Computed properties of PtSe2Br2 (C2/m)

The starting structure is a guess, made by putting other elements into another crystal's structure, and relaxing or resizing it with learned potentials.

How was it computed?
Structure relaxed by HSE06+D3 in the program VASP. Also run on that structure: G0W0@r2SCAN (VASP) and HLE17 (VASP). Relaxed separately: r2SCAN+D3(BJ) (our DFT code).

Computing times, on virtual CPUs of a shared Intel Xeon server
Method | k-points | One run
HSE06+D3 (VASP) | 4×3×4 | not given
r2SCAN+D3(BJ) (our DFT code) | 6×5×6 | 2.2 min on 1 CPU
HLE17 (VASP) | 6×5×6 | not given
r2SCAN+rVV10 (our DFT code) | 6×5×6 | 68 s on 1 CPU
G0W0@r2SCAN (VASP) | 5×4×5 | not given
evGW0@r2SCAN (VASP) | 5×4×5 | not given
One run is the wall time to compute the 5-atom cell from scratch, at fixed geometry with those k-points, plus any analysis of its bands, orbitals and charges, which differs between methods. Semilocal runs correct the energies, forces and stresses of HSE06+D3 (VASP) for a coarse k-mesh, and a single run's time leaves them out.

The G0W0@r2SCAN gap is rough, as its basis and k-mesh aren't fully converged. Spin-orbit coupling is left out of the properties listed below, though the crystal holds Pt. The formation energy's elemental references include the Br2 molecule. HSE06+D3 (VASP): In tests on layered crystals, this functional mostly had a layer's own lattice within 1%, but put the layers 2 to 3% too far apart. HLE17 is the meta-GGA TPSS with its exchange raised by a quarter and its correlation halved, for band gaps. The HSE06+D3 k-mesh is coarse, which can put its gap about 0.05 eV off.

Where are the atoms?
The crystal is monoclinic (C2/m). Its primitive cell in POSCAR format:
PtSe2Br2
1.0
0 3.7761 0
-0.8083 0 4.5547
7.2958 -1.888 0.0844
Se Br Pt
2 2 1
Direct
0.4439 0.2827 0.8878
0.5561 0.7173 0.1122
0.1615 0.2583 0.323
0.8385 0.7417 0.677
0 0 0

Pt has 2 Br at 2.46 and 4 Se at 2.51 Å.

What does the calculation predict?
Property | Method and value
Band gap (eV) | HSE06+D3 gives 1.29, G0W0@r2SCAN gives 1.64, r2SCAN+D3(BJ) gives 0.94, HLE17 gives 0.63
Formation energy (eV/atom) | r2SCAN+D3(BJ) gives −0.485
Volume per atom (Å³) | HSE06+D3 gives 25.15, r2SCAN+D3(BJ) gives 24.74
Harmonic-mean electron mass (m_e) | HLE17 gives 1.359

In HSE06+D3 the gap is indirect. The self-consistent evGW0@r2SCAN in the program VASP gives a band gap of 1.70 eV.

What is known of its stability?
At 0 K, rVV10 in our DFT code finds no imaginary vibration at the zone centre.